Relaxed crystal structures

BaHg3Ti4O12 (Im-3), relaxed in r2SCANh:
{"group": "Im-3", "cell": {"a": 7.738}, "sites": [["Ba", "2a", 0, 0, 0], ["Hg", "6b", 0, 0.5, 0.5], ["Ti", "8c", 0.25, 0.25, 0.25], ["O", "24g", 0.2856, 0.2096, 0]]}

LaAgTi2O6 (Cmmm), relaxed in r2SCANh:
{"group": "Cmmm", "cell": {"a": 7.686, "b": 7.741, "c": 7.783}, "sites": [["La", "4i", 0, 0.254, 0], ["Ag", "4j", 0, 0.2552, 0.5], ["Ti", "8o", 0.2485, 0, 0.2621], ["O", "4g", 0.2888, 0, 0], ["O", "4h", 0.2076, 0, 0.5], ["O", "4k", 0, 0, 0.1999], ["O", "4l", 0, 0.5, 0.276], ["O", "8m", 0.25, 0.25, 0.2305]]}

SrHg3Ti4O12 (R3), relaxed in r2SCANh:
{"group": "R3", "cell": {"a": 10.893, "c": 6.68}, "sites": [["Sr", "3a", 0, 0, 0.0005], ["Hg", "9b", 0.5056, -0.0033, 0.0051], ["Ti", "3a", 0, 0, 0.5092], ["Ti", "9b", 0.4956, 0.0004, 0.5106], ["O", "9b", 0.8787, 0.8367, 0.3166], ["O", "9b", 0.1199, 0.1623, 0.6649], ["O", "9b", 0.741, 0.9725, 0.0433], ["O", "9b", 0.2562, 0.0256, 0.9402]]}

AgHg3Ti3NbO12 (R3), relaxed in r2SCANh:
{"group": "R3", "cell": {"a": 10.985, "c": 6.634}, "sites": [["Ag", "3a", 0, 0, -0.0014], ["Hg", "9b", 0.5052, -0.0018, 0.0032], ["Nb", "3a", 0, 0, 0.4911], ["Ti", "9b", 0.4909, -0.0095, 0.5125], ["O", "9b", 0.8795, 0.8342, 0.3216], ["O", "9b", 0.1197, 0.1666, 0.6625], ["O", "9b", 0.736, 0.9691, 0.049], ["O", "9b", 0.2611, 0.0275, 0.9362]]}

CaHg3Ti4O12 (R3), relaxed in r2SCANh:
{"group": "R3", "cell": {"a": 10.842, "c": 6.653}, "sites": [["Ca", "3a", 0, 0, 0.0114], ["Hg", "9b", 0.5043, -0.0031, 0.004], ["Ti", "3a", 0, 0, 0.5099], ["Ti", "9b", 0.4959, -0.0004, 0.5092], ["O", "9b", 0.8799, 0.8388, 0.3135], ["O", "9b", 0.1202, 0.1622, 0.6668], ["O", "9b", 0.7433, 0.9727, 0.0445], ["O", "9b", 0.2543, 0.0259, 0.9405]]}

Ag2HgThTi4O12 (Immm), relaxed in r2SCANh:
{"group": "Immm", "cell": {"a": 7.62, "b": 7.674, "c": 7.747}, "sites": [["Th", "2a", 0, 0, 0], ["Hg", "2b", 0, 0.5, 0.5], ["Ag", "2c", 0.5, 0.5, 0], ["Ag", "2d", 0.5, 0, 0.5], ["Ti", "8k", 0.25, 0.25, 0.25], ["O", "8n", 0.2766, 0.2007, 0], ["O", "8l", 0, 0.2661, 0.201], ["O", "8m", 0.209, 0, 0.2665]]}

SrHgTi2O6 (P42mc), relaxed in r2SCANh:
{"group": "P4_2mc", "cell": {"a": 7.655, "c": 7.918}, "sites": [["Sr", "2a", 0, 0, 0.241], ["Sr", "2b", 0.5, 0.5, 0.7743], ["Hg", "2c", 0, 0.5, 0.2816], ["Hg", "2c", 0, 0.5, 0.7515], ["Ti", "8f", 0.2463, 0.2553, 0.0172], ["O", "4d", 0.21, 0, 0.4781], ["O", "4e", 0.2909, 0.5, 0.5257], ["O", "4d", 0.283, 0, 0.0432], ["O", "4e", 0.2171, 0.5, 0.9541], ["O", "8f", 0.2141, 0.2877, 0.247]]}

SrHg3Ti4O12 (R3), relaxed in HSEsol:
{"group": "R3", "cell": {"a": 10.796, "c": 6.617}, "sites": [["Sr", "3a", 0, 0, -0.0004], ["Hg", "9b", 0.5049, -0.003, 0.0041], ["Ti", "3a", 0, 0, 0.5063], ["Ti", "9b", 0.4964, 0.0004, 0.5076], ["O", "9b", 0.8788, 0.8371, 0.3175], ["O", "9b", 0.1202, 0.1626, 0.6662], ["O", "9b", 0.7414, 0.9729, 0.0448], ["O", "9b", 0.2564, 0.0259, 0.9408]]}

NaLaHg2Ti4O12 (Imm2), relaxed in r2SCANh:
{"group": "Imm2", "cell": {"a": 7.672, "b": 7.706, "c": 7.692}, "sites": [["Na", "2a", 0, 0, 0], ["La", "2b", 0, 0.5, 0.0271], ["Hg", "2a", 0, 0, 0.5329], ["Hg", "2b", 0, 0.5, 0.5303], ["Ti", "8e", 0.2467, 0.2471, 0.2689], ["O", "4c", 0.215, 0, 0.7438], ["O", "4c", 0.2175, 0, 0.3292], ["O", "4d", 0, 0.3002, 0.7557], ["O", "4d", 0, 0.3009, 0.3132], ["O", "8e", 0.2053, 0.2264, 0.0371]]}

NaLaHg2Ti4O12 (Imm2), no spin, relaxed in r2SCANh:
{"group": "Imm2", "cell": {"a": 7.596, "b": 7.668, "c": 7.793}, "sites": [["Na", "2a", 0, 0, 0], ["La", "2a", 0, 0, 0.4996], ["Hg", "2b", 0, 0.5, 0.0041], ["Hg", "2b", 0, 0.5, 0.4854], ["Ti", "8e", 0.2473, 0.2533, 0.7438], ["O", "4c", 0.2787, 0, 0.3074], ["O", "4c", 0.2799, 0, 0.7047], ["O", "4d", 0, 0.2061, 0.2369], ["O", "4d", 0, 0.2065, 0.7749], ["O", "8e", 0.2115, 0.286, 0.5071]]}

HgZnTi2O6 (R3), relaxed in r2SCAN:
{"group": "R3", "cell": {"a": 5.25, "c": 13.808}, "sites": [["Zn", "3a", 0, 0, 0.278], ["Hg", "3a", 0, 0, 0.7521], ["Ti", "3a", 0, 0, -0.0048], ["Ti", "3a", 0, 0, 0.503], ["O", "9b", 0.0879, 0.343, 0.0629], ["O", "9b", 0.6704, 0.9623, 0.5677]]}

LaAg2Ti2NbO9 (Fmmm), relaxed in r2SCANh:
{"group": "Fmmm", "cell": {"a": 7.732, "b": 7.814, "c": 23.326}, "sites": [["La", "8h", 0, 0.2547, 0], ["Ag", "16m", 0, 0.2525, 0.1628], ["Ti", "16n", 0.2483, 0, 0.0868], ["Nb", "8d", 0.25, 0, 0.25], ["O", "8g", 0.2899, 0, 0], ["O", "16n", 0.2043, 0, 0.1658], ["O", "8i", 0, 0, 0.0658], ["O", "8i", 0, 0, 0.4083], ["O", "16j", 0.25, 0.25, 0.0764], ["O", "8i", 0, 0, 0.2662], ["O", "8f", 0.25, 0.25, 0.25]]}
